Relaxed structures from a DFT study of these cases:
- MoCl5 adsorbed on a full inhibitor layer of 3-hexyne (bound by hexyne → C6H9* + ½ H2; 3.4 per nm²) on bare Co(0001)
- the reaction MoCl5 → MoCl4* + Cl* at a full inhibitor layer of 3-hexyne (bound by hexyne → C6H9* + ½ H2; 3.4 per nm²) on bare Co(0001)
- MoCl5 adsorbed on a full inhibitor layer of 3-hexyne (bound by hexyne → C6H9* + ½ H2; 3.4 per nm²), less one molecule per cell, on bare Co(0001)
- the reaction MoCl5 → MoCl4* + Cl* at a full inhibitor layer of 3-hexyne (bound by hexyne → C6H9* + ½ H2; 3.4 per nm²), less one molecule per cell, on bare Co(0001)

They can include metastable forms and reference structures, such as a clean host or a free molecule. Learned potentials proposed many of the starting structures, and made any amorphous part.

A slab (C24Cl5Co112H36Mo, net moment 201.2 μB), relaxed in r2SCAN+rVV10 with the first 56 atoms held:
178
Lattice="13.0347 0 0 -6.5174 11.2884 0 0 0 25" pbc="T T F"
Co 3.724 0.537 6
Co 10.242 0.537 6
Co -0.466 1.344 6
Co 6.052 1.344 6
Co 1.862 2.15 6
Co 8.38 2.15 6
Co 4.19 2.957 6
Co 10.707 2.957 6
Co 0 3.763 6
Co 6.517 3.763 6
Co 2.328 4.569 6
Co 8.845 4.569 6
Co -1.862 5.375 6
Co 4.655 5.375 6
Co 0.465 6.182 6
Co 6.983 6.182 6
Co -3.724 6.988 6
Co 2.793 6.988 6
Co -1.397 7.794 6
Co 5.121 7.794 6
Co 0.931 8.601 6
Co 7.448 8.601 6
Co -3.259 9.407 6
Co 3.259 9.407 6
Co -0.931 10.213 6
Co 5.586 10.213 6
Co -5.121 11.02 6
Co 1.397 11.02 6
Co 5.121 0.269 8.001
Co 11.638 0.269 8.001
Co 0.931 1.075 8.001
Co 7.448 1.075 8.001
Co 3.259 1.881 8.001
Co 9.776 1.881 8.001
Co -0.931 2.688 8.001
Co 5.586 2.688 8.001
Co 1.397 3.494 8.001
Co 7.914 3.494 8.001
Co 3.724 4.3 8.001
Co 10.242 4.3 8.001
Co -0.465 5.107 8.001
Co 6.052 5.107 8.001
Co 1.862 5.913 8.001
Co 8.38 5.913 8.001
Co -2.328 6.719 8.001
Co 4.19 6.719 8.001
Co 0 7.526 8.001
Co 6.517 7.526 8.001
Co -4.19 8.332 8.001
Co 2.328 8.332 8.001
Co -1.862 9.138 8.001
Co 4.655 9.138 8.001
Co 0.466 9.945 8.001
Co 6.983 9.945 8.001
Co -3.724 10.751 8.001
Co 2.793 10.751 8.001
Co -0.452 1.347 10.043
Co 6.066 1.365 10.025
Co 10.697 2.94 10.048
Co -0.009 3.798 10.04
Co 2.357 4.574 10.033
Co -3.716 6.985 10.038
Co 2.798 7.007 10.026
Co -1.385 7.787 10.036
Co -3.261 9.437 10.05
Co 3.707 0.537 10.059
Co 10.243 0.54 10.081
Co 1.871 2.155 10.051
Co 8.41 2.155 10.058
Co 4.196 2.965 10.094
Co 6.533 3.761 10.063
Co 8.844 4.583 10.054
Co -1.841 5.381 10.065
Co 4.661 5.352 10.054
Co 0.458 6.185 10.078
Co 6.982 6.194 10.094
Co 5.149 7.799 10.082
Co 0.928 8.619 10.092
Co 7.438 8.589 10.064
Co 3.287 9.397 10.07
Co -0.92 10.22 10.058
Co 5.586 10.216 10.074
Co -5.115 11.033 10.086
Co 1.405 10.997 10.051
Co 5.119 0.309 11.939
Co 7.477 1.095 11.899
Co -0.945 2.707 11.918
Co 1.345 3.522 11.931
Co 10.271 4.301 11.93
Co 1.897 5.906 11.943
Co 4.214 6.721 11.912
Co -4.193 8.32 11.925
Co -1.861 9.109 11.947
Co 11.713 0.285 12.023
Co 0.928 1.117 12.034
Co 5.595 2.658 12.002
Co 7.925 3.542 12.033
Co 5.999 5.047 12.031
Co 8.433 5.91 12.035
Co -2.351 6.721 11.98
Co 2.309 8.273 12.025
Co 7.014 9.94 11.964
Co 2.764 10.685 12.011
Co 3.275 1.868 12.058
Co 9.767 1.89 12.094
Co 3.694 4.326 12.102
Co -0.483 5.104 12.143
Co 6.516 7.532 12.139
Co -0.003 7.571 12.051
Co 4.662 9.185 12.093
Co 0.456 9.995 12.1
Co -3.728 10.735 12.058
C 10.186 0.465 13.421
C 1.78 2.309 13.505
C 2.713 3.311 13.487
C 7.5 4.84 13.523
C 6.898 6.078 13.48
C 0.558 6.17 13.497
C 1.496 7.168 13.512
C 4.263 10.514 13.553
Cl -2.103 7.985 14.103
Cl 5.287 1.533 14.175
C 9.713 1.572 14.152
C 3.31 4.39 14.177
C -0.123 5.165 14.218
C 6.422 7.183 14.215
Mo -1.759 10.414 14.243
Cl -4.194 10.465 14.298
H 0.513 4.308 14.408
H 2.591 5.173 14.391
Cl 0.671 10.296 14.389
H 8.686 1.488 14.501
H 11.154 3.147 14.521
H 5.36 7.127 14.454
H 2.543 8.634 14.646
H 0.602 0.917 14.652
H 8.903 3.783 14.66
H 3.209 7.034 14.744
C 1.042 1.909 14.771
H 0.188 2.583 14.848
H 5.369 4.048 14.774
C 7.873 4.099 14.796
C 2.263 7.59 14.753
H 7.291 3.174 14.853
H -2.182 5.37 14.944
H 4.769 8.932 14.913
C 4.658 10.014 14.938
C 10.663 2.329 15.048
H 8.318 7.768 15.057
H 5.669 10.405 15.107
C 4.417 4.35 15.194
C 7.252 7.89 15.245
C -1.153 5.376 15.311
H 7.045 8.953 15.284
H 11.449 1.665 15.414
H 4.541 5.347 15.622
H -1.003 6.321 15.83
H 10.149 2.747 15.915
H 2.788 1.419 15.983
H 4.187 3.659 16.011
H -1.059 4.572 16.044
H 2.747 10.07 16.007
C 1.858 1.983 16.056
C 7.777 4.852 16.115
H 8.468 5.693 16.142
C 1.55 7.379 16.08
H 0.613 7.939 16.114
C 3.778 10.396 16.127
H 7.025 7.484 16.237
H 10.274 0.18 16.302
H 2.097 3.019 16.3
H 6.772 5.225 16.305
H 1.333 6.323 16.251
Cl -1.784 10.388 16.629
H 1.281 1.568 16.885
H 8.039 4.173 16.929
H 2.181 7.73 16.899
H 4.179 9.923 17.026

A slab (C24Co112H36, net moment 197.8 μB), relaxed in r2SCAN+rVV10 with the first 56 atoms held:
172
Lattice="13.0347 0 0 -6.5174 11.2884 0 0 0 25" pbc="T T F"
Co 3.724 0.537 6
Co 10.242 0.537 6
Co -0.466 1.344 6
Co 6.052 1.344 6
Co 1.862 2.15 6
Co 8.38 2.15 6
Co 4.19 2.957 6
Co 10.707 2.957 6
Co 0 3.763 6
Co 6.517 3.763 6
Co 2.328 4.569 6
Co 8.845 4.569 6
Co -1.862 5.375 6
Co 4.655 5.375 6
Co 0.465 6.182 6
Co 6.983 6.182 6
Co -3.724 6.988 6
Co 2.793 6.988 6
Co -1.397 7.794 6
Co 5.121 7.794 6
Co 0.931 8.601 6
Co 7.448 8.601 6
Co -3.259 9.407 6
Co 3.259 9.407 6
Co -0.931 10.213 6
Co 5.586 10.213 6
Co -5.121 11.02 6
Co 1.397 11.02 6
Co 5.121 0.269 8.001
Co 11.638 0.269 8.001
Co 0.931 1.075 8.001
Co 7.448 1.075 8.001
Co 3.259 1.881 8.001
Co 9.776 1.881 8.001
Co -0.931 2.688 8.001
Co 5.586 2.688 8.001
Co 1.397 3.494 8.001
Co 7.914 3.494 8.001
Co 3.724 4.3 8.001
Co 10.242 4.3 8.001
Co -0.465 5.107 8.001
Co 6.052 5.107 8.001
Co 1.862 5.913 8.001
Co 8.38 5.913 8.001
Co -2.328 6.719 8.001
Co 4.19 6.719 8.001
Co 0 7.526 8.001
Co 6.517 7.526 8.001
Co -4.19 8.332 8.001
Co 2.328 8.332 8.001
Co -1.862 9.138 8.001
Co 4.655 9.138 8.001
Co 0.466 9.945 8.001
Co 6.983 9.945 8.001
Co -3.724 10.751 8.001
Co 2.793 10.751 8.001
Co 3.728 0.55 10.047
Co -0.451 1.342 10.045
Co 6.058 1.354 10.036
Co -1.842 5.378 10.047
Co -3.726 6.987 10.027
Co -1.387 7.81 10.025
Co -3.261 9.416 10.033
Co -0.928 10.224 10.035
Co -5.117 11.028 10.048
Co 1.412 11.026 10.043
Co 10.237 0.544 10.095
Co 1.87 2.157 10.067
Co 8.401 2.165 10.078
Co 10.697 2.939 10.054
Co 4.184 2.971 10.076
Co 0.002 3.791 10.053
Co 6.529 3.774 10.075
Co 2.34 4.578 10.081
Co 8.841 4.576 10.066
Co 4.656 5.354 10.074
Co 0.467 6.192 10.089
Co 6.976 6.188 10.106
Co 2.791 7.006 10.063
Co 5.137 7.797 10.077
Co 0.946 8.612 10.074
Co 7.436 8.585 10.057
Co 3.262 9.408 10.102
Co 5.575 10.21 10.062
Co 7.451 1.099 11.948
Co -0.931 2.684 11.921
Co 10.273 4.298 11.928
Co 4.2 6.726 11.936
Co -2.334 6.751 11.919
Co -4.174 8.348 11.936
Co -1.873 9.161 11.947
Co 7.011 9.936 11.936
Co 5.139 0.263 11.963
Co 11.717 0.264 12.015
Co 0.951 1.067 12.029
Co 3.323 1.826 12.035
Co 5.606 2.653 11.952
Co 1.342 3.491 12.009
Co 1.884 5.909 12.03
Co 8.466 5.932 12.037
Co -0.062 7.619 12.022
Co 0.45 9.985 11.962
Co -3.712 10.743 11.959
Co 9.772 1.914 12.105
Co 7.9 3.554 12.073
Co 3.723 4.29 12.114
Co -0.502 5.112 12.084
Co 6.013 5.076 12.079
Co 6.509 7.554 12.111
Co 2.278 8.28 12.103
Co 4.629 9.184 12.075
Co 2.717 10.712 12.078
C 10.243 0.512 13.418
C 0.435 6.206 13.423
C 1.911 2.108 13.488
C 2.69 3.251 13.463
C 7.053 6.191 13.475
C 1.301 7.282 13.543
C 4.223 10.509 13.534
C 7.526 4.894 13.555
C -0.445 5.354 14.136
C 6.661 7.375 14.15
C 9.972 1.691 14.154
C 3.452 4.188 14.193
H -1.038 2.421 14.308
H 2.93 5.095 14.5
H -1.919 6.894 14.452
H -4.374 8.119 14.475
H 8.991 1.738 14.621
H -0.009 4.457 14.573
H 5.674 7.329 14.609
H 0.593 0.855 14.655
H 5.092 2.895 14.706
H 7.406 9.331 14.716
H 0.54 9.696 14.737
H -3.684 11.041 14.66
C 1.498 1.454 14.799
H 8.897 3.835 14.768
C 11.09 2.35 14.917
C 7.892 4.239 14.881
H -2.493 5.285 14.866
C -1.617 5.935 14.89
C 1.582 7.8 14.944
C 7.645 8.274 14.858
H 4.535 8.873 14.883
C 4.514 9.962 14.923
H 7.249 3.369 15.034
H 2.576 8.243 14.992
C 4.569 3.769 15.104
H 10.835 3.355 15.248
H 5.291 4.575 15.226
H 5.535 10.265 15.186
H -0.466 8.387 15.349
C 2.601 0.562 15.361
C 0.535 8.817 15.39
H 3.522 1.123 15.524
H 1.246 2.245 15.518
H 1.575 6.944 15.632
H 2.516 10.4 15.644
H 11.355 1.77 15.812
H -1.358 6.11 15.943
H 7.653 8.079 15.938
H 8.571 5.964 16.001
C 3.542 10.418 16.009
H 4.181 3.512 16.099
C 7.861 5.143 16.106
H 2.289 0.116 16.309
H 10.268 0.144 16.344
H 6.875 5.579 16.275
H 0.728 9.148 16.413
H 3.608 9.76 16.879
H 8.134 4.57 16.995

A slab (C24Cl5Co112H36Mo, net moment 200.5 μB), relaxed in r2SCAN+rVV10 with the first 56 atoms held:
178
Lattice="13.0347 0 0 -6.5174 11.2884 0 0 0 25" pbc="T T F"
Co 3.724 0.537 6
Co 10.242 0.537 6
Co -0.466 1.344 6
Co 6.052 1.344 6
Co 1.862 2.15 6
Co 8.38 2.15 6
Co 4.19 2.957 6
Co 10.707 2.957 6
Co 0 3.763 6
Co 6.517 3.763 6
Co 2.328 4.569 6
Co 8.845 4.569 6
Co -1.862 5.375 6
Co 4.655 5.375 6
Co 0.465 6.182 6
Co 6.983 6.182 6
Co -3.724 6.988 6
Co 2.793 6.988 6
Co -1.397 7.794 6
Co 5.121 7.794 6
Co 0.931 8.601 6
Co 7.448 8.601 6
Co -3.259 9.407 6
Co 3.259 9.407 6
Co -0.931 10.213 6
Co 5.586 10.213 6
Co -5.121 11.02 6
Co 1.397 11.02 6
Co 5.121 0.269 8.001
Co 11.638 0.269 8.001
Co 0.931 1.075 8.001
Co 7.448 1.075 8.001
Co 3.259 1.881 8.001
Co 9.776 1.881 8.001
Co -0.931 2.688 8.001
Co 5.586 2.688 8.001
Co 1.397 3.494 8.001
Co 7.914 3.494 8.001
Co 3.724 4.3 8.001
Co 10.242 4.3 8.001
Co -0.465 5.107 8.001
Co 6.052 5.107 8.001
Co 1.862 5.913 8.001
Co 8.38 5.913 8.001
Co -2.328 6.719 8.001
Co 4.19 6.719 8.001
Co 0 7.526 8.001
Co 6.517 7.526 8.001
Co -4.19 8.332 8.001
Co 2.328 8.332 8.001
Co -1.862 9.138 8.001
Co 4.655 9.138 8.001
Co 0.466 9.945 8.001
Co 6.983 9.945 8.001
Co -3.724 10.751 8.001
Co 2.793 10.751 8.001
Co 3.731 0.565 10.031
Co 10.704 2.946 10.038
Co 6.53 3.749 10.035
Co 0.003 3.787 10.034
Co 2.354 4.565 10.037
Co -1.845 5.382 10.036
Co 4.653 5.353 10.042
Co -3.729 6.988 10.029
Co 2.8 7.006 10.036
Co -1.387 7.797 10.035
Co -3.26 9.408 10.038
Co -0.933 10.233 10.043
Co 1.406 11.016 10.022
Co 10.255 0.543 10.075
Co -0.447 1.339 10.062
Co 6.066 1.348 10.061
Co 1.874 2.141 10.071
Co 8.401 2.153 10.072
Co 4.198 2.956 10.094
Co 8.84 4.588 10.053
Co 0.464 6.189 10.063
Co 6.981 6.205 10.108
Co 5.141 7.803 10.094
Co 0.941 8.607 10.077
Co 7.427 8.613 10.104
Co 3.278 9.4 10.084
Co 5.594 10.202 10.119
Co -5.138 11.014 10.09
Co -0.93 2.703 11.914
Co 10.263 4.309 11.915
Co 1.896 5.884 11.948
Co -2.355 6.73 11.928
Co 4.199 6.707 11.912
Co 5.091 0.274 12
Co 11.7 0.284 12.033
Co 7.476 1.072 11.961
Co 5.6 2.668 12.005
Co 1.343 3.519 11.952
Co 7.934 3.548 11.997
Co 5.995 5.033 11.992
Co -4.179 8.303 11.966
Co -1.804 9.137 11.964
Co 0.467 9.951 11.962
Co 2.721 10.703 12.003
Co -3.671 10.763 11.953
Co 0.947 1.106 12.088
Co 3.248 1.851 12.089
Co 9.785 1.93 12.061
Co 3.729 4.268 12.088
Co -0.512 5.118 12.052
Co 8.379 5.904 12.082
Co -0.015 7.558 12.051
Co 2.294 8.258 12.069
Co 4.63 9.201 12.135
Co 7.052 9.954 12.118
Co 6.458 7.524 12.153
C 10.179 0.552 13.375
C 0.533 6.077 13.441
C 2.66 3.402 13.502
C 1.434 7.107 13.535
C 4.075 10.529 13.548
C 1.788 2.348 13.575
C 7.424 4.952 13.568
C 6.529 5.994 13.557
Cl 6.171 1.295 13.848
C 9.817 1.69 14.126
C -0.293 5.147 14.107
H 4.758 6.934 14.135
Cl -3.661 7.542 14.132
Mo -3.276 9.897 14.111
C 3.456 4.32 14.205
Cl -0.859 9.265 14.151
H 0.187 4.203 14.328
H 3.036 5.309 14.349
C 5.844 6.984 14.261
H 8.797 1.693 14.496
H -1.384 2.79 14.477
H 8.905 3.803 14.506
Cl -5.655 10.091 14.476
H 0.236 1.425 14.729
C 7.907 4.147 14.762
H -2.335 5.126 14.842
C 1.223 1.855 14.893
H 7.3 3.243 14.851
H 3.062 7.383 14.869
C 1.984 7.571 14.868
H 1.877 8.652 14.909
C 10.835 2.329 15.035
H 4.177 8.964 14.996
C 4.132 10.048 14.988
H 5.417 4.365 15.097
C -1.362 5.555 15.084
H -1.472 6.635 15.11
H 1.853 1.014 15.168
H 4.568 2.822 15.291
C 4.445 3.904 15.255
H 2.031 10.561 15.346
H 5.081 10.389 15.41
C 6.238 7.465 15.631
H 11.285 1.58 15.699
H 10.388 3.096 15.667
H 7.313 7.475 15.773
H 5.865 8.457 15.854
C 2.983 10.526 15.882
Cl -2.748 11.225 15.962
C 1.199 2.787 16.103
H 0.365 3.488 16.099
C 7.975 4.821 16.128
H -1.094 5.213 16.09
H 8.58 5.726 16.11
H 1.43 5.868 16.11
C 1.381 6.959 16.126
H 2.122 3.355 16.2
H 4.091 4.243 16.236
H 9.681 0.236 16.278
H 0.341 7.256 16.251
H 5.799 6.781 16.369
H 6.99 5.071 16.517
H 2.869 9.854 16.735
H 8.435 4.122 16.832
H 1.1 2.172 17
H 1.938 7.309 16.998

A slab (C24Cl5Co112H36Mo, net moment 200.4 μB), relaxed in r2SCAN+rVV10 with the first 56 atoms held:
178
Lattice="13.0347 0 0 -6.5174 11.2884 0 0 0 25" pbc="T T F"
Co 3.724 0.537 6
Co 10.242 0.537 6
Co -0.466 1.344 6
Co 6.052 1.344 6
Co 1.862 2.15 6
Co 8.38 2.15 6
Co 4.19 2.957 6
Co 10.707 2.957 6
Co 0 3.763 6
Co 6.517 3.763 6
Co 2.328 4.569 6
Co 8.845 4.569 6
Co -1.862 5.375 6
Co 4.655 5.375 6
Co 0.465 6.182 6
Co 6.983 6.182 6
Co -3.724 6.988 6
Co 2.793 6.988 6
Co -1.397 7.794 6
Co 5.121 7.794 6
Co 0.931 8.601 6
Co 7.448 8.601 6
Co -3.259 9.407 6
Co 3.259 9.407 6
Co -0.931 10.213 6
Co 5.586 10.213 6
Co -5.121 11.02 6
Co 1.397 11.02 6
Co 5.121 0.269 8.001
Co 11.638 0.269 8.001
Co 0.931 1.075 8.001
Co 7.448 1.075 8.001
Co 3.259 1.881 8.001
Co 9.776 1.881 8.001
Co -0.931 2.688 8.001
Co 5.586 2.688 8.001
Co 1.397 3.494 8.001
Co 7.914 3.494 8.001
Co 3.724 4.3 8.001
Co 10.242 4.3 8.001
Co -0.465 5.107 8.001
Co 6.052 5.107 8.001
Co 1.862 5.913 8.001
Co 8.38 5.913 8.001
Co -2.328 6.719 8.001
Co 4.19 6.719 8.001
Co 0 7.526 8.001
Co 6.517 7.526 8.001
Co -4.19 8.332 8.001
Co 2.328 8.332 8.001
Co -1.862 9.138 8.001
Co 4.655 9.138 8.001
Co 0.466 9.945 8.001
Co 6.983 9.945 8.001
Co -3.724 10.751 8.001
Co 2.793 10.751 8.001
Co 3.734 0.567 10.027
Co 10.705 2.945 10.04
Co 6.532 3.75 10.035
Co 0.005 3.785 10.036
Co 2.355 4.566 10.039
Co -1.843 5.38 10.039
Co 4.653 5.355 10.041
Co -3.728 6.987 10.032
Co 2.799 7.005 10.038
Co -1.387 7.797 10.035
Co -3.258 9.404 10.036
Co -0.935 10.23 10.044
Co 1.405 11.015 10.022
Co 10.256 0.542 10.078
Co -0.447 1.336 10.065
Co 6.066 1.348 10.059
Co 1.875 2.139 10.072
Co 8.402 2.154 10.075
Co 4.199 2.958 10.094
Co 8.841 4.587 10.054
Co 0.464 6.185 10.068
Co 6.982 6.206 10.105
Co 5.14 7.804 10.095
Co 0.939 8.605 10.073
Co 7.43 8.614 10.1
Co 3.278 9.397 10.085
Co 5.592 10.203 10.125
Co -5.139 11.015 10.082
Co -0.927 2.699 11.916
Co 10.262 4.308 11.918
Co -2.352 6.728 11.93
Co 4.198 6.712 11.915
Co -3.672 10.761 11.933
Co 5.093 0.273 11.998
Co 11.695 0.289 12.046
Co 7.474 1.072 11.958
Co 5.602 2.671 12.002
Co 1.354 3.517 11.951
Co 7.933 3.552 12.005
Co 5.997 5.038 11.988
Co 1.894 5.885 11.956
Co -0.019 7.548 12.041
Co -4.176 8.303 11.972
Co -1.805 9.137 11.971
Co 0.464 9.948 11.959
Co 2.717 10.701 12.001
Co 0.954 1.105 12.096
Co 3.255 1.849 12.088
Co 9.783 1.932 12.064
Co 3.73 4.278 12.086
Co -0.512 5.108 12.062
Co 8.379 5.909 12.079
Co 6.461 7.533 12.146
Co 2.286 8.258 12.066
Co 4.626 9.205 12.144
Co 7.05 9.957 12.103
C 10.144 0.553 13.383
C 2.697 3.387 13.497
C 6.543 6.016 13.541
C 0.528 6.066 13.453
C 1.407 7.116 13.533
C 1.807 2.349 13.581
C 7.42 4.96 13.567
C 4.061 10.536 13.558
Cl 6.163 1.309 13.844
C 9.741 1.678 14.131
C -0.299 5.138 14.126
H 4.762 6.938 14.121
Mo -3.31 9.941 14.1
C 3.453 4.346 14.194
C 5.85 7.012 14.235
Cl -3.667 7.58 14.157
Cl -0.896 9.309 14.171
H 0.166 4.185 14.347
H 2.97 5.305 14.349
H 8.707 1.665 14.457
H 8.878 3.8 14.524
Cl -5.692 10.132 14.454
H -1.621 2.984 14.585
H 0.073 1.948 14.723
C 7.886 4.165 14.773
C 1.961 7.623 14.847
H 1.914 8.709 14.823
C 1.147 1.986 14.896
H 7.261 3.274 14.873
H -2.336 5.119 14.882
H 3.027 7.375 14.878
H 4.161 8.974 15.008
C 4.116 10.057 14.999
H 1.421 0.965 15.137
C 10.706 2.329 15.091
H 5.386 4.552 15.12
C -1.361 5.553 15.109
H -1.476 6.633 15.127
H 4.692 2.928 15.248
C 4.463 3.992 15.244
H 5.065 10.399 15.42
H 2.016 10.578 15.369
H 11.288 1.57 15.624
C 6.238 7.497 15.607
H 10.183 2.926 15.839
H 7.313 7.508 15.752
H 5.865 8.49 15.826
Cl 3.682 0.085 15.875
H 1.382 3.909 15.936
C 2.971 10.537 15.899
C 1.475 2.838 16.116
C 7.965 4.856 16.13
H -1.08 5.216 16.113
H 8.579 5.756 16.097
C 1.305 7.12 16.125
H 4.057 4.259 16.226
H 1.319 6.031 16.183
H 0.273 7.457 16.201
H 9.675 0.243 16.301
H 5.795 6.815 16.343
H 2.488 2.635 16.461
H 6.984 5.121 16.519
H 2.858 9.86 16.749
H 8.42 4.164 16.842
H 0.792 2.57 16.926
H 1.851 7.507 16.989
